Relaxed crystal structures

Bi2WO6 (Fmm2), relaxed in r2SCAN+U:
{"group": "Fmm2", "cell": {"a": 16.458, "b": 5.496, "c": 5.557}, "sites": [["W", "4a", 0, 0, 0.955], ["Bi", "8d", 0.3266, 0, 0.0109], ["O", "8d", 0.1117, 0, 0.8886], ["O", "8c", 0, 0.2492, 0.1633], ["O", "8b", 0.25, 0.25, 0.2099]]}

Zn3WO6 (R3), relaxed in r2SCAN+U:
{"group": "R3", "cell": {"a": 5.177, "c": 13.878}, "sites": [["W", "3a", 0, 0, 0], ["Zn", "3a", 0, 0, 0.2581], ["Zn", "3a", 0, 0, 0.5043], ["Zn", "3a", 0, 0, 0.788], ["O", "9b", 0.0228, 0.3224, 0.0644], ["O", "9b", 0.2968, 0.2841, 0.9016]]}

WO3 (P6/mmm), relaxed in r2SCAN+U:
{"group": "P6/mmm", "cell": {"a": 7.383, "c": 3.798}, "sites": [["W", "3f", 0.5, 0, 0], ["O", "3g", 0.5, 0, 0.5], ["O", "6l", 0.2141, 0.4282, 0]]}

WO3 (P31m), relaxed in r2SCAN+U:
{"group": "P31m", "cell": {"a": 7.352, "c": 3.88}, "sites": [["W", "3c", 0.5261, 0, 0.054], ["O", "3c", 0.5093, 0, 0.5084], ["O", "6d", 0.2186, 0.7927, 0.003]]}

WO3 (Ima2), relaxed in r2SCAN+U:
{"group": "Ima2", "cell": {"a": 5.335, "b": 5.264, "c": 7.717}, "sites": [["W", "4b", 0.25, 0.2563, 0.026], ["O", "4b", 0.25, 0.3105, 0.2506], ["O", "4a", 0, 0, 0.0275], ["O", "4a", 0, 0.5, 0.9702]]}

WO3 (Ima2), relaxed in r2SCAN:
{"group": "Ima2", "cell": {"a": 5.329, "b": 5.266, "c": 7.75}, "sites": [["W", "4b", 0.25, 0.2563, 0.0275], ["O", "4b", 0.25, 0.3074, 0.2507], ["O", "4a", 0, 0, 0.0261], ["O", "4a", 0, 0.5, 0.9721]]}

WO3 (C2/m), relaxed in r2SCAN+U:
{"group": "C2/m", "cell": {"a": 16.028, "b": 5.344, "c": 3.857, "beta": 89.98}, "sites": [["W", "2a", 0, 0, 0], ["W", "4i", 0.333, 0, 0.0567], ["O", "2c", 0, 0, 0.5], ["O", "4i", 0.3331, 0, 0.512], ["O", "8j", 0.0837, 0.2507, -0.003], ["O", "4e", 0.25, 0.25, 0]]}

WO3 (Cm), relaxed in r2SCAN+U:
{"group": "Cm", "cell": {"a": 16.082, "b": 5.353, "c": 3.887, "beta": 89.87}, "sites": [["W", "2a", 0.012, 0, 0.04], ["W", "2a", 0.345, 0, 0.0366], ["W", "2a", 0.6784, 0, 0.9245], ["O", "2a", 0.004, 0, 0.4932], ["O", "2a", 0.3367, 0, 0.4894], ["O", "2a", 0.6702, 0, 0.4723], ["O", "4b", 0.086, 0.2532, -0.0129], ["O", "4b", 0.2525, 0.247, -0.0234], ["O", "4b", 0.4192, 0.2531, -0.0126]]}

WO3 (C2), relaxed in r2SCAN+U:
{"group": "C2", "cell": {"a": 16.257, "b": 5.451, "c": 3.775, "beta": 90}, "sites": [["W", "2a", 0, 0.039, 0], ["W", "4c", 0.3332, 0.0389, 0.0286], ["O", "2b", 0, -0.0061, 0.5], ["O", "4c", 0.3332, -0.007, 0.506], ["O", "4c", 0.0834, 0.2511, 0.9998], ["O", "4c", 0.0834, 0.7506, 0.9967], ["O", "4c", 0.2499, 0.251, 0.0033]]}

WO3 (Pm), relaxed in r2SCAN+U:
{"group": "Pm", "cell": {"a": 3.847, "b": 11.226, "c": 3.878, "beta": 90.13}, "sites": [["W", "1a", 0, 0, 0], ["W", "2c", 0.0005, 0.3331, 0.877], ["O", "1a", 0.4615, 0, 0.9586], ["O", "1a", 0.9644, 0, 0.4543], ["O", "1b", 0.9517, 0.5, 0.9329], ["O", "2c", 0.4619, 0.3332, 0.9191], ["O", "2c", 0.9517, 0.1665, 0.9378], ["O", "2c", 0.9648, 0.333, 0.4221]]}
